Relaxed surfaces of MgLi4O3 (Ibca)

Miller indices refer to the conventional cell with roughly a = 13.9 Å, b = 9.3 Å, c = 4.7 Å. A slab's termination, or an adsorbate's site, needn't be the most stable one. Unless it was free, the lattice is the bulk crystal's, which may come from another functional.

A (321) slab (48 Li, 12 Mg and 36 O atoms), relaxed in RPBE:
96
Lattice="8.7869 0 0 -2.5504 13.1272 0 0 0 21.6249" pbc="T T F"
Li -0.474 4.136 7.243
Li 2.023 6.202 7.231
Li 5.867 2.075 7.371
Li 2.878 3.07 7.395
Li 3.49 0.009 7.63
Li 4.6 8.368 7.584
Li 1.299 9.619 7.645
Mg 5.268 5.331 7.696
Mg -1.086 7.538 7.695
Li -1.464 10.753 7.714
O 1.419 4.392 7.855
O 7.184 5.64 7.938
O 3.836 6.593 7.945
O 7.747 2.373 8.005
O 0.826 7.613 7.987
O 6.439 8.976 8.015
O 3.251 9.752 8.029
Li 4.952 10.6 8.036
O 4.712 3.516 8.066
O 0.353 11.315 8.109
O 5.306 0.373 8.175
O 2.339 1.44 8.292
Li 2.445 11.529 8.295
O 5.992 12.095 8.279
Li -1.149 12.913 8.543
Li 2.639 8.005 8.623
Mg 7.272 0.446 8.66
Mg 0.815 2.634 8.791
Li 4.14 1.817 8.939
Li 0.432 5.701 8.893
Li 2.993 4.879 8.952
Li 6.707 3.494 9.06
Li 3.364 9.856 9.943
Li 4.214 6.793 9.986
Li 0.741 7.929 9.954
Li 7.001 5.836 10.075
Mg 6.515 9.019 10.083
Mg 0.242 11.159 10.12
Li 6.047 11.88 10.216
Li 5.103 0.123 10.257
Li 4.687 3.658 10.323
Li 2.393 1.18 10.378
O 7.071 0.324 10.721
O 2.692 8.055 10.699
O 0.866 2.699 10.804
O 6.52 4.045 10.835
O 3.513 5.088 10.761
O 0.225 6.024 10.796
O -0.352 9.281 10.829
O 2.14 11.26 10.79
O -0.993 12.607 10.821
O 4.139 1.854 10.903
O 5.968 7.251 10.926
O 5.147 10.217 10.864
Li 0.031 0.998 11.247
Li 3.973 11.647 11.301
Li 6.107 2.055 11.368
Li 2.613 3.425 11.409
Mg -0.369 4.146 11.505
Mg 2.146 6.287 11.542
Li 4.446 8.512 11.639
Li 1.659 9.47 11.55
Li 5.297 5.449 11.682
Li -0.867 7.377 11.671
Li 1.954 11.811 12.565
Li 7.071 0.361 12.686
Li -0.558 9.604 12.732
Li 5.668 10.426 12.673
Mg -0.941 12.671 12.834
Mg 3.939 1.733 12.965
Li 6.021 7.3 13.002
Li 1.022 2.393 13.082
O 0.085 0.738 13.333
O 2.668 3.21 13.346
Li 6.215 3.776 13.33
O 5.905 1.805 13.449
O -0.479 3.991 13.516
Li 3.708 4.705 13.588
O 5.409 5.553 13.596
O 2.221 6.33 13.61
O -0.953 7.693 13.638
O 3.948 11.789 13.559
O 0.913 12.933 13.619
O 4.824 8.712 13.68
O 1.476 9.665 13.687
O -1.545 10.913 13.77
Li 1.337 4.552 13.91
Mg 0.959 7.767 13.93
Mg 3.392 9.974 13.928
Li 7.72 2.169 13.995
Li 7.361 5.686 13.98
Li 4.06 6.937 14.041
Li 5.782 12.236 14.23
Li 5.343 0.103 14.254
Li 6.637 9.103 14.394
Li 0.348 11.169 14.381

A (321) slab with H added as an adsorbate (1 H, 48 Li, 12 Mg and 36 O atoms), relaxed in RPBE with the first 54 atoms held:
97
Lattice="8.7869 0 0 -2.5504 13.1272 0 0 0 21.6249" pbc="T T F"
Li -0.474 4.136 5.993
Li 2.023 6.202 5.981
Li 5.867 2.075 6.121
Li 2.878 3.07 6.145
Li 4.6 8.368 6.334
Li 3.49 0.009 6.38
Mg 5.268 5.331 6.446
Mg -1.086 7.538 6.445
Li 1.299 9.619 6.395
Li -1.464 10.753 6.464
O 1.419 4.392 6.605
O 7.184 5.64 6.688
O 3.836 6.593 6.695
O 0.826 7.613 6.737
O 7.747 2.373 6.755
O 4.712 3.516 6.816
O 6.439 8.976 6.765
O 3.251 9.752 6.779
Li 4.952 10.6 6.786
O 5.306 0.373 6.925
O 0.353 11.315 6.859
O 2.339 1.44 7.042
Li 2.445 11.529 7.045
O 5.992 12.095 7.029
Li -1.149 12.913 7.293
Mg 7.272 0.446 7.41
Li 2.639 8.005 7.373
Mg 0.815 2.634 7.541
Li 0.432 5.701 7.643
Li 4.14 1.817 7.689
Li 2.993 4.879 7.702
Li 6.707 3.494 7.81
Li 4.214 6.793 8.736
Li 0.741 7.929 8.704
Li 3.364 9.856 8.693
Li 7.001 5.836 8.825
Mg 6.515 9.019 8.833
Mg 0.242 11.159 8.87
Li 5.103 0.123 9.007
Li 6.047 11.88 8.966
Li 2.393 1.18 9.128
Li 4.687 3.658 9.073
O 2.692 8.055 9.449
O 7.071 0.324 9.471
O 3.513 5.088 9.511
O 0.225 6.024 9.546
O 2.14 11.26 9.54
O 0.866 2.699 9.554
O 6.52 4.045 9.585
O -0.352 9.281 9.579
O 5.147 10.217 9.614
O -0.993 12.607 9.571
O 4.139 1.854 9.653
O 5.968 7.251 9.676
Li 0.049 0.935 9.986
Li 2.613 3.42 9.987
Li 6.197 2.054 10.095
Li 3.957 11.622 10.081
Mg -0.383 4.183 10.233
Mg 2.133 6.335 10.288
Li 1.678 9.458 10.321
Li 5.326 5.484 10.426
Li -0.833 7.401 10.442
Li 4.417 8.547 10.419
Li 7.094 0.314 11.449
Li 1.948 11.62 11.393
Li -0.53 9.595 11.492
Li 5.616 10.4 11.465
Mg 4.061 1.557 11.623
Mg -0.93 12.622 11.592
Li 0.909 2.421 11.707
Li 6.021 7.339 11.732
O 0.12 0.746 12.08
Li 6.221 3.774 12.078
O 5.938 1.782 12.192
O -0.458 3.96 12.242
O 2.732 3.085 12.284
Li 3.67 4.849 12.266
O 5.401 5.544 12.337
O 2.217 6.293 12.339
O 1.498 9.714 12.332
O 3.989 11.753 12.32
O -0.915 7.672 12.396
O 4.845 8.718 12.42
O 0.937 12.91 12.361
O -1.533 10.908 12.531
Li 1.135 4.782 12.723
Li 7.719 2.129 12.775
Li 7.314 5.752 12.764
Mg 1.007 7.827 12.812
Li 4.092 7 12.895
Mg 3.407 9.955 12.888
Li 5.809 12.197 13.024
Li 5.385 0.001 13.054
H 2.673 2.773 13.203
Li 6.664 9.102 13.195
Li 0.344 11.121 13.209

A (321) slab with H added as an adsorbate (1 H, 48 Li, 12 Mg and 36 O atoms), relaxed in RPBE with the first 54 atoms held:
97
Lattice="8.7869 0 0 -2.5504 13.1272 0 0 0 21.6249" pbc="T T F"
Li -0.474 4.136 5.993
Li 2.023 6.202 5.981
Li 5.867 2.075 6.121
Li 2.878 3.07 6.145
Li 4.6 8.368 6.334
Li 3.49 0.009 6.38
Mg 5.268 5.331 6.446
Mg -1.086 7.538 6.445
Li 1.299 9.619 6.395
Li -1.464 10.753 6.464
O 1.419 4.392 6.605
O 7.184 5.64 6.688
O 3.836 6.593 6.695
O 0.826 7.613 6.737
O 7.747 2.373 6.755
O 4.712 3.516 6.816
O 6.439 8.976 6.765
O 3.251 9.752 6.779
Li 4.952 10.6 6.786
O 5.306 0.373 6.925
O 0.353 11.315 6.859
O 2.339 1.44 7.042
Li 2.445 11.529 7.045
O 5.992 12.095 7.029
Li -1.149 12.913 7.293
Mg 7.272 0.446 7.41
Li 2.639 8.005 7.373
Mg 0.815 2.634 7.541
Li 0.432 5.701 7.643
Li 4.14 1.817 7.689
Li 2.993 4.879 7.702
Li 6.707 3.494 7.81
Li 4.214 6.793 8.736
Li 0.741 7.929 8.704
Li 3.364 9.856 8.693
Li 7.001 5.836 8.825
Mg 6.515 9.019 8.833
Mg 0.242 11.159 8.87
Li 5.103 0.123 9.007
Li 6.047 11.88 8.966
Li 2.393 1.18 9.128
Li 4.687 3.658 9.073
O 2.692 8.055 9.449
O 7.071 0.324 9.471
O 3.513 5.088 9.511
O 0.225 6.024 9.546
O 2.14 11.26 9.54
O 0.866 2.699 9.554
O 6.52 4.045 9.585
O -0.352 9.281 9.579
O 5.147 10.217 9.614
O -0.993 12.607 9.571
O 4.139 1.854 9.653
O 5.968 7.251 9.676
Li 6.182 2.05 9.85
Li 0.06 0.975 9.983
Li 3.937 11.594 10.076
Li 2.614 3.466 10.151
Mg -0.327 4.18 10.221
Mg 2.144 6.32 10.308
Li 1.672 9.448 10.322
Li 5.245 5.54 10.411
Li -0.84 7.391 10.445
Li 4.407 8.541 10.42
Li 7.152 0.213 11.432
Li 1.902 11.625 11.364
Li -0.54 9.585 11.499
Li 5.621 10.366 11.458
Mg -0.973 12.614 11.592
Mg 3.83 1.663 11.679
Li 1.015 2.403 11.739
Li 6.026 7.335 11.749
Li 6.327 3.956 11.817
O 0.059 0.744 12.076
O 2.666 3.197 12.079
O -0.495 3.969 12.22
Li 3.692 4.74 12.307
O 5.422 5.555 12.317
O 1.474 9.713 12.332
O 3.933 11.781 12.307
O 0.898 12.914 12.341
O 2.217 6.319 12.353
O -0.929 7.692 12.405
O 4.826 8.726 12.412
O -1.564 10.907 12.535
O 5.779 1.885 12.57
Li 1.33 4.566 12.667
Li 7.831 2.2 12.811
Li 7.369 5.76 12.79
Li 4.06 6.972 12.844
Mg 0.996 7.81 12.786
Mg 3.384 9.961 12.889
Li 5.782 12.169 13.07
Li 2.673 12.997 13.111
Li 6.64 9.1 13.207
Li 0.309 11.107 13.214
H 5.509 2.369 13.371
